Relaxed surfaces of IrAl8Ag71 (P4/m)

Miller indices refer to the conventional cell with roughly a = 12.9 Å, c = 8.2 Å. A slab's termination, or an adsorbate's site, needn't be the most stable one. Unless it was free, the lattice is the bulk crystal's, which may come from another functional.

A (001) slab (71 Ag, 8 Al and 1 Ir atoms), relaxed in r2SCAN with the first 40 atoms held:
80
Lattice="12.8319 0 0 0 12.8319 0 0 0 20.6268" pbc="T T F"
Ag 0 0 5.934
Ag 2.631 1.318 5.944
Ag 11.514 2.631 5.944
Ag 1.318 10.201 5.944
Ag 10.201 11.514 5.944
Ag 6.416 0 5.966
Ag 9.006 1.274 5.989
Ag 1.274 3.826 5.989
Ag 7.715 3.846 5.956
Ag 3.846 5.117 5.956
Ag 0 6.416 5.966
Ag 6.416 6.416 5.971
Ag 8.986 7.715 5.956
Ag 5.117 8.986 5.956
Ag 11.558 9.006 5.989
Ag 3.826 11.558 5.989
Al 5.158 2.572 6.136
Al 10.26 5.158 6.136
Al 2.572 7.674 6.136
Al 7.674 10.26 6.136
Ag 10.922 0.638 8.013
Ag 4.47 0.657 8.034
Ag 0.638 1.91 8.013
Ag 7.04 1.922 7.987
Ag 3.194 3.198 8.044
Ag 9.634 3.194 8.044
Ag 5.753 4.472 7.995
Ag 12.175 4.47 8.034
Ag 1.922 5.792 7.987
Ag 8.36 5.753 7.995
Ag 10.91 7.04 7.987
Ag 4.472 7.079 7.995
Ag 0.657 8.362 8.034
Ag 7.079 8.36 7.995
Ag 3.198 9.637 8.044
Ag 9.637 9.634 8.044
Ag 5.792 10.91 7.987
Ag 12.194 10.922 8.013
Ag 1.91 12.194 8.013
Ag 8.362 12.175 8.034
Ir 0 0 10.118
Ag 6.416 0 10.073
Al 2.35 1.173 10.083
Ag 9.002 1.27 10.059
Al 11.659 2.35 10.083
Ag 5.064 2.544 10.079
Ag 1.27 3.83 10.059
Ag 7.659 3.831 10.075
Ag 10.287 5.064 10.079
Ag 3.831 5.173 10.075
Ag 0 6.416 10.073
Ag 6.416 6.416 10.065
Ag 9.001 7.659 10.075
Ag 2.544 7.768 10.079
Ag 5.173 9.001 10.075
Ag 11.562 9.002 10.059
Ag 7.768 10.287 10.079
Al 1.173 10.482 10.083
Ag 3.83 11.562 10.059
Al 10.482 11.659 10.083
Ag 4.426 0.64 12.064
Ag 10.912 0.642 12.121
Ag 0.642 1.919 12.121
Ag 7.048 1.907 12.097
Ag 3.155 3.181 12.061
Ag 9.651 3.155 12.061
Ag 12.192 4.426 12.064
Ag 5.744 4.492 12.1
Ag 8.34 5.744 12.1
Ag 1.907 5.784 12.097
Ag 10.925 7.048 12.097
Ag 4.492 7.088 12.1
Ag 7.088 8.34 12.1
Ag 0.64 8.406 12.064
Ag 3.181 9.677 12.061
Ag 9.677 9.651 12.061
Ag 5.784 10.925 12.097
Ag 12.189 10.912 12.121
Ag 1.919 12.189 12.121
Ag 8.406 12.192 12.064

A (001) slab (71 Ag, 8 Al and 1 Ir atoms), relaxed in r2SCAN with the first 40 atoms held:
80
Lattice="12.8319 0 0 0 12.8319 0 0 0 20.6268" pbc="T T F"
Ag 10.92 0.642 6.006
Ag 0.642 1.911 6.006
Ag 7.043 1.907 6.022
Ag 5.739 4.491 6.02
Ag 8.341 5.739 6.02
Ag 1.907 5.789 6.022
Ag 10.925 7.043 6.022
Ag 4.491 7.093 6.02
Ag 7.093 8.341 6.02
Ag 5.789 10.925 6.022
Ag 12.19 10.92 6.006
Ag 1.911 12.19 6.006
Ag 4.423 0.642 6.055
Ag 3.155 3.181 6.059
Ag 9.651 3.155 6.059
Ag 12.19 4.423 6.055
Ag 0.642 8.409 6.055
Ag 3.181 9.677 6.059
Ag 9.677 9.651 6.059
Ag 8.409 12.19 6.055
Ir 0 0 8.045
Ag 6.416 0 8.045
Al 2.336 1.162 8.045
Ag 9.005 1.269 8.045
Al 11.67 2.336 8.045
Ag 5.057 2.542 8.045
Ag 1.269 3.827 8.045
Ag 7.649 3.831 8.045
Ag 10.29 5.057 8.045
Ag 3.831 5.183 8.045
Ag 0 6.416 8.045
Ag 6.416 6.416 8.045
Ag 9.001 7.649 8.045
Ag 2.542 7.774 8.045
Ag 5.183 9.001 8.045
Ag 11.563 9.005 8.045
Ag 7.774 10.29 8.045
Al 1.162 10.495 8.045
Ag 3.827 11.563 8.045
Al 10.495 11.67 8.045
Ag 4.445 0.641 10.074
Ag 10.938 0.634 10.148
Ag 0.634 1.894 10.148
Ag 7.055 1.911 10.107
Ag 3.175 3.187 10.07
Ag 9.645 3.175 10.07
Ag 12.19 4.445 10.074
Ag 5.755 4.493 10.116
Ag 1.911 5.777 10.107
Ag 8.339 5.755 10.116
Ag 4.493 7.077 10.116
Ag 10.92 7.055 10.107
Ag 7.077 8.339 10.116
Ag 0.641 8.387 10.074
Ag 9.657 9.645 10.07
Ag 3.187 9.657 10.07
Ag 5.777 10.92 10.107
Ag 12.198 10.938 10.148
Ag 1.894 12.198 10.148
Ag 8.387 12.19 10.074
Al 5.165 2.57 11.954
Al 10.262 5.165 11.954
Al 2.57 7.667 11.954
Al 7.667 10.262 11.954
Ag 6.416 0 12.132
Ag 9.002 1.275 12.141
Ag 1.275 3.83 12.141
Ag 7.714 3.841 12.147
Ag 3.841 5.117 12.147
Ag 0 6.416 12.132
Ag 8.991 7.714 12.147
Ag 5.117 8.991 12.147
Ag 11.557 9.002 12.141
Ag 3.83 11.557 12.141
Ag 0 0 12.234
Ag 2.645 1.325 12.194
Ag 11.507 2.645 12.194
Ag 6.416 6.416 12.161
Ag 1.325 10.187 12.194
Ag 10.187 11.507 12.194

A (001) slab with H2O added as an adsorbate (71 Ag, 8 Al, 2 H, 1 Ir and 1 O atoms), relaxed in r2SCAN with the first 40 atoms held:
83
Lattice="12.8319 0 0 0 12.8319 0 0 0 20.6268" pbc="T T F"
Ag 10.92 0.642 6.006
Ag 0.642 1.911 6.006
Ag 7.043 1.907 6.022
Ag 5.739 4.491 6.02
Ag 8.341 5.739 6.02
Ag 1.907 5.789 6.022
Ag 10.925 7.043 6.022
Ag 4.491 7.093 6.02
Ag 7.093 8.341 6.02
Ag 5.789 10.925 6.022
Ag 12.19 10.92 6.006
Ag 1.911 12.19 6.006
Ag 4.423 0.642 6.055
Ag 3.155 3.181 6.059
Ag 9.651 3.155 6.059
Ag 12.19 4.423 6.055
Ag 0.642 8.409 6.055
Ag 3.181 9.677 6.059
Ag 9.677 9.651 6.059
Ag 8.409 12.19 6.055
Ir 0 0 8.045
Ag 6.416 0 8.045
Al 2.336 1.162 8.045
Ag 9.005 1.269 8.045
Al 11.67 2.336 8.045
Ag 5.057 2.542 8.045
Ag 1.269 3.827 8.045
Ag 7.649 3.831 8.045
Ag 10.29 5.057 8.045
Ag 3.831 5.183 8.045
Ag 0 6.416 8.045
Ag 6.416 6.416 8.045
Ag 9.001 7.649 8.045
Ag 2.542 7.774 8.045
Ag 5.183 9.001 8.045
Ag 11.563 9.005 8.045
Ag 7.774 10.29 8.045
Al 1.162 10.495 8.045
Ag 3.827 11.563 8.045
Al 10.495 11.67 8.045
Ag 9.682 3.152 10.05
Ag 4.463 0.639 10.117
Ag 3.162 3.184 10.105
Ag 12.195 4.465 10.092
Ag 1.905 5.803 10.107
Ag 8.369 5.755 10.105
Ag 4.491 7.102 10.114
Ag 10.932 7.05 10.125
Ag 7.095 8.339 10.131
Ag 0.644 8.39 10.085
Ag 9.668 9.64 10.083
Ag 3.182 9.67 10.08
Ag 5.789 10.896 10.104
Ag 1.884 12.205 10.149
Ag 8.391 12.179 10.068
Ag 10.929 0.608 10.166
Ag 0.595 1.899 10.151
Ag 7.045 1.925 10.178
Ag 5.752 4.463 10.186
Ag 12.202 10.934 10.161
Al 5.107 2.535 12.016
Al 10.317 5.181 12.015
Al 2.567 7.704 12.004
Al 7.682 10.237 12.009
Ag 7.87 3.899 12.146
Ag 3.806 5.189 12.144
Ag 6.461 12.751 12.138
Ag 2.576 1.296 12.178
Ag 8.99 1.269 12.188
Ag 11.488 2.656 12.22
Ag 1.267 3.844 12.168
Ag 0.024 6.433 12.176
Ag 6.421 6.398 12.204
Ag 8.993 7.703 12.179
Ag 5.124 8.985 12.175
Ag 11.56 8.996 12.178
Ag 1.334 10.19 12.217
Ag 10.157 11.488 12.223
Ag 3.845 11.555 12.167
Ag 12.798 12.819 12.251
O 5.349 2.647 14.024
H 6.183 2.203 14.263
H 5.448 3.58 14.284

A (001) slab with H2O added as an adsorbate (71 Ag, 8 Al, 2 H, 1 Ir and 1 O atoms), relaxed in r2SCAN with the first 40 atoms held:
83
Lattice="12.8319 0 0 0 12.8319 0 0 0 20.6268" pbc="T T F"
Ag 0 0 5.934
Ag 2.631 1.318 5.944
Ag 11.514 2.631 5.944
Ag 1.318 10.201 5.944
Ag 10.201 11.514 5.944
Ag 6.416 0 5.966
Ag 9.006 1.274 5.989
Ag 1.274 3.826 5.989
Ag 7.715 3.846 5.956
Ag 3.846 5.117 5.956
Ag 0 6.416 5.966
Ag 6.416 6.416 5.971
Ag 8.986 7.715 5.956
Ag 5.117 8.986 5.956
Ag 11.558 9.006 5.989
Ag 3.826 11.558 5.989
Al 5.158 2.572 6.136
Al 10.26 5.158 6.136
Al 2.572 7.674 6.136
Al 7.674 10.26 6.136
Ag 10.922 0.638 8.013
Ag 4.47 0.657 8.034
Ag 0.638 1.91 8.013
Ag 7.04 1.922 7.987
Ag 3.194 3.198 8.044
Ag 9.634 3.194 8.044
Ag 5.753 4.472 7.995
Ag 12.175 4.47 8.034
Ag 1.922 5.792 7.987
Ag 8.36 5.753 7.995
Ag 10.91 7.04 7.987
Ag 4.472 7.079 7.995
Ag 0.657 8.362 8.034
Ag 7.079 8.36 7.995
Ag 3.198 9.637 8.044
Ag 9.637 9.634 8.044
Ag 5.792 10.91 7.987
Ag 12.194 10.922 8.013
Ag 1.91 12.194 8.013
Ag 8.362 12.175 8.034
Ir 0.007 0 10.118
Al 2.335 1.169 10.112
Ag 8.994 1.269 10.069
Al 11.631 2.343 10.085
Ag 5.069 2.558 10.084
Ag 1.265 3.836 10.065
Ag 7.658 3.84 10.097
Ag 10.282 5.066 10.093
Ag 3.836 5.175 10.094
Ag -0.001 6.417 10.081
Ag 6.414 6.414 10.098
Ag 8.99 7.657 10.094
Ag 2.55 7.763 10.087
Ag 5.177 8.995 10.09
Ag 11.562 8.999 10.067
Ag 7.768 10.282 10.091
Al 1.202 10.517 10.12
Ag 3.818 11.57 10.079
Al 10.487 11.645 10.091
Ag 6.417 12.829 10.075
Ag 4.458 0.655 12.047
Ag 10.901 0.625 12.114
Ag 0.602 1.95 12.108
Ag 7.058 1.909 12.119
Ag 3.149 3.168 12.071
Ag 9.661 3.155 12.077
Ag 5.738 4.482 12.133
Ag 12.183 4.459 12.078
Ag 8.345 5.743 12.131
Ag 1.909 5.777 12.118
Ag 4.485 7.086 12.132
Ag 10.922 7.062 12.118
Ag 7.083 8.347 12.132
Ag 0.646 8.394 12.063
Ag 3.182 9.668 12.062
Ag 9.665 9.651 12.08
Ag 5.772 10.927 12.117
Ag 12.177 10.899 12.115
Ag 8.386 12.186 12.073
Ag 1.891 12.208 12.186
O 2.278 12.487 14.638
H 2.545 0.58 14.705
H 3.102 11.992 14.724

A (001) slab with H2O added as an adsorbate (71 Ag, 8 Al, 2 H, 1 Ir and 1 O atoms), relaxed in r2SCAN with the first 40 atoms held:
83
Lattice="12.8319 0 0 0 12.8319 0 0 0 20.6268" pbc="T T F"
Ag 10.92 0.642 6.006
Ag 0.642 1.911 6.006
Ag 7.043 1.907 6.022
Ag 5.739 4.491 6.02
Ag 8.341 5.739 6.02
Ag 1.907 5.789 6.022
Ag 10.925 7.043 6.022
Ag 4.491 7.093 6.02
Ag 7.093 8.341 6.02
Ag 5.789 10.925 6.022
Ag 12.19 10.92 6.006
Ag 1.911 12.19 6.006
Ag 4.423 0.642 6.055
Ag 3.155 3.181 6.059
Ag 9.651 3.155 6.059
Ag 12.19 4.423 6.055
Ag 0.642 8.409 6.055
Ag 3.181 9.677 6.059
Ag 9.677 9.651 6.059
Ag 8.409 12.19 6.055
Ir 0 0 8.045
Ag 6.416 0 8.045
Al 2.336 1.162 8.045
Ag 9.005 1.269 8.045
Al 11.67 2.336 8.045
Ag 5.057 2.542 8.045
Ag 1.269 3.827 8.045
Ag 7.649 3.831 8.045
Ag 10.29 5.057 8.045
Ag 3.831 5.183 8.045
Ag 0 6.416 8.045
Ag 6.416 6.416 8.045
Ag 9.001 7.649 8.045
Ag 2.542 7.774 8.045
Ag 5.183 9.001 8.045
Ag 11.563 9.005 8.045
Ag 7.774 10.29 8.045
Al 1.162 10.495 8.045
Ag 3.827 11.563 8.045
Al 10.495 11.67 8.045
Ag 4.455 0.647 10.09
Ag 7.043 1.91 10.118
Ag 3.159 3.175 10.07
Ag 9.653 3.159 10.072
Ag 5.744 4.49 10.14
Ag 12.187 4.454 10.087
Ag 8.34 5.745 10.145
Ag 1.909 5.789 10.115
Ag 10.921 7.044 10.119
Ag 4.489 7.087 10.14
Ag 7.086 8.341 10.145
Ag 0.646 8.377 10.089
Ag 3.176 9.673 10.072
Ag 9.672 9.654 10.074
Ag 5.787 10.922 10.117
Ag 8.377 12.187 10.087
Ag 10.937 0.612 10.16
Ag 0.612 1.895 10.161
Ag 12.22 10.937 10.16
Ag 1.895 12.22 10.161
Al 5.155 2.572 12.003
Al 10.263 5.152 11.993
Al 2.569 7.673 12.003
Al 7.673 10.267 11.994
Ag 0.001 -0.001 12.25
Ag 6.415 -0.001 12.164
Ag 2.65 1.344 12.216
Ag 8.997 1.258 12.168
Ag 11.489 2.648 12.214
Ag 1.256 3.832 12.17
Ag 7.727 3.817 12.162
Ag 3.81 5.099 12.153
Ag 6.433 6.424 12.24
Ag 12.831 6.415 12.164
Ag 9.014 7.729 12.166
Ag 5.101 9.014 12.16
Ag 11.574 8.998 12.168
Ag 1.344 10.181 12.216
Ag 10.181 11.489 12.214
Ag 3.833 11.574 12.169
O 5.912 6.158 14.7
H 5.739 5.211 14.76
H 5.04 6.567 14.764

A (001) slab with NH3 added as an adsorbate (71 Ag, 8 Al, 3 H, 1 Ir and 1 N atoms), relaxed in r2SCAN with the first 40 atoms held:
84
Lattice="12.8319 0 0 0 12.8319 0 0 0 20.6268" pbc="T T F"
Ag 10.92 0.642 6.006
Ag 0.642 1.911 6.006
Ag 7.043 1.907 6.022
Ag 5.739 4.491 6.02
Ag 8.341 5.739 6.02
Ag 1.907 5.789 6.022
Ag 10.925 7.043 6.022
Ag 4.491 7.093 6.02
Ag 7.093 8.341 6.02
Ag 5.789 10.925 6.022
Ag 12.19 10.92 6.006
Ag 1.911 12.19 6.006
Ag 4.423 0.642 6.055
Ag 3.155 3.181 6.059
Ag 9.651 3.155 6.059
Ag 12.19 4.423 6.055
Ag 0.642 8.409 6.055
Ag 3.181 9.677 6.059
Ag 9.677 9.651 6.059
Ag 8.409 12.19 6.055
Ir 0 0 8.045
Ag 6.416 0 8.045
Al 2.336 1.162 8.045
Ag 9.005 1.269 8.045
Al 11.67 2.336 8.045
Ag 5.057 2.542 8.045
Ag 1.269 3.827 8.045
Ag 7.649 3.831 8.045
Ag 10.29 5.057 8.045
Ag 3.831 5.183 8.045
Ag 0 6.416 8.045
Ag 6.416 6.416 8.045
Ag 9.001 7.649 8.045
Ag 2.542 7.774 8.045
Ag 5.183 9.001 8.045
Ag 11.563 9.005 8.045
Ag 7.774 10.29 8.045
Al 1.162 10.495 8.045
Ag 3.827 11.563 8.045
Al 10.495 11.67 8.045
Ag 4.465 0.637 10.093
Ag 7.048 1.898 10.125
Ag 3.155 3.153 10.053
Ag 9.634 3.162 10.083
Ag 12.173 4.432 10.061
Ag 5.754 4.461 10.106
Ag 8.34 5.736 10.131
Ag 10.891 7.044 10.098
Ag 7.11 8.343 10.11
Ag 0.647 8.361 10.139
Ag 3.182 9.662 10.12
Ag 9.673 9.653 10.08
Ag 5.804 10.931 10.104
Ag 12.202 10.948 10.141
Ag 1.903 12.24 10.142
Ag 8.39 12.188 10.087
Ag 10.933 0.631 10.161
Ag 0.611 1.902 10.163
Ag 1.915 5.789 10.18
Ag 4.469 7.087 10.183
Al 5.171 2.527 12.014
Al 10.223 5.144 12.016
Al 2.559 7.694 12.04
Al 7.714 10.272 12.009
Ag 3.885 5 12.139
Ag 12.716 6.346 12.132
Ag 5.216 9.034 12.139
Ag 2.658 1.337 12.222
Ag 8.996 1.269 12.18
Ag 11.482 2.679 12.225
Ag 1.269 3.833 12.178
Ag 7.699 3.833 12.181
Ag 6.406 6.41 12.195
Ag 8.988 7.711 12.178
Ag 11.559 8.984 12.171
Ag 1.281 10.291 12.163
Ag 10.199 11.498 12.219
Ag 3.844 11.558 12.172
Ag 6.427 12.812 12.178
Ag 12.815 0.046 12.252
N 2.514 7.689 14.106
H 1.564 7.818 14.45
H 2.859 6.801 14.467
H 3.094 8.433 14.49

A (001) slab with NH3 added as an adsorbate (71 Ag, 8 Al, 3 H, 1 Ir and 1 N atoms), relaxed in r2SCAN with the first 40 atoms held:
84
Lattice="12.8319 0 0 0 12.8319 0 0 0 20.6268" pbc="T T F"
Ag 0 0 5.934
Ag 2.631 1.318 5.944
Ag 11.514 2.631 5.944
Ag 1.318 10.201 5.944
Ag 10.201 11.514 5.944
Ag 6.416 0 5.966
Ag 9.006 1.274 5.989
Ag 1.274 3.826 5.989
Ag 7.715 3.846 5.956
Ag 3.846 5.117 5.956
Ag 0 6.416 5.966
Ag 6.416 6.416 5.971
Ag 8.986 7.715 5.956
Ag 5.117 8.986 5.956
Ag 11.558 9.006 5.989
Ag 3.826 11.558 5.989
Al 5.158 2.572 6.136
Al 10.26 5.158 6.136
Al 2.572 7.674 6.136
Al 7.674 10.26 6.136
Ag 10.922 0.638 8.013
Ag 4.47 0.657 8.034
Ag 0.638 1.91 8.013
Ag 7.04 1.922 7.987
Ag 3.194 3.198 8.044
Ag 9.634 3.194 8.044
Ag 5.753 4.472 7.995
Ag 12.175 4.47 8.034
Ag 1.922 5.792 7.987
Ag 8.36 5.753 7.995
Ag 10.91 7.04 7.987
Ag 4.472 7.079 7.995
Ag 0.657 8.362 8.034
Ag 7.079 8.36 7.995
Ag 3.198 9.637 8.044
Ag 9.637 9.634 8.044
Ag 5.792 10.91 7.987
Ag 12.194 10.922 8.013
Ag 1.91 12.194 8.013
Ag 8.362 12.175 8.034
Al 2.327 1.144 10.133
Ag 8.992 1.269 10.068
Al 11.626 2.342 10.083
Ag 5.07 2.558 10.084
Ag 1.261 3.835 10.064
Ag 7.659 3.84 10.097
Ag 10.281 5.066 10.093
Ag 3.834 5.174 10.094
Ag 6.413 6.414 10.098
Ag 12.829 6.417 10.08
Ag 8.989 7.658 10.095
Ag 2.548 7.76 10.084
Ag 5.176 8.996 10.088
Ag 11.559 8.997 10.063
Ag 7.77 10.282 10.09
Al 1.212 10.535 10.129
Ag 3.808 11.575 10.087
Al 10.479 11.646 10.086
Ir 0.005 12.829 10.117
Ag 6.416 12.828 10.076
Ag 4.456 0.654 12.044
Ag 10.897 0.619 12.115
Ag 7.058 1.91 12.118
Ag 0.582 1.963 12.107
Ag 3.142 3.166 12.063
Ag 9.664 3.153 12.078
Ag 5.735 4.483 12.131
Ag 12.18 4.471 12.084
Ag 8.344 5.742 12.132
Ag 1.908 5.778 12.118
Ag 4.482 7.089 12.133
Ag 10.92 7.066 12.119
Ag 7.082 8.345 12.133
Ag 0.643 8.394 12.061
Ag 3.176 9.667 12.05
Ag 9.659 9.65 12.087
Ag 5.772 10.923 12.113
Ag 12.166 10.895 12.103
Ag 8.383 12.186 12.077
Ag 1.867 12.235 12.252
N 2.004 12.183 14.602
H 2.871 11.73 14.866
H 2.006 0.283 14.998
H 1.242 11.665 15.023
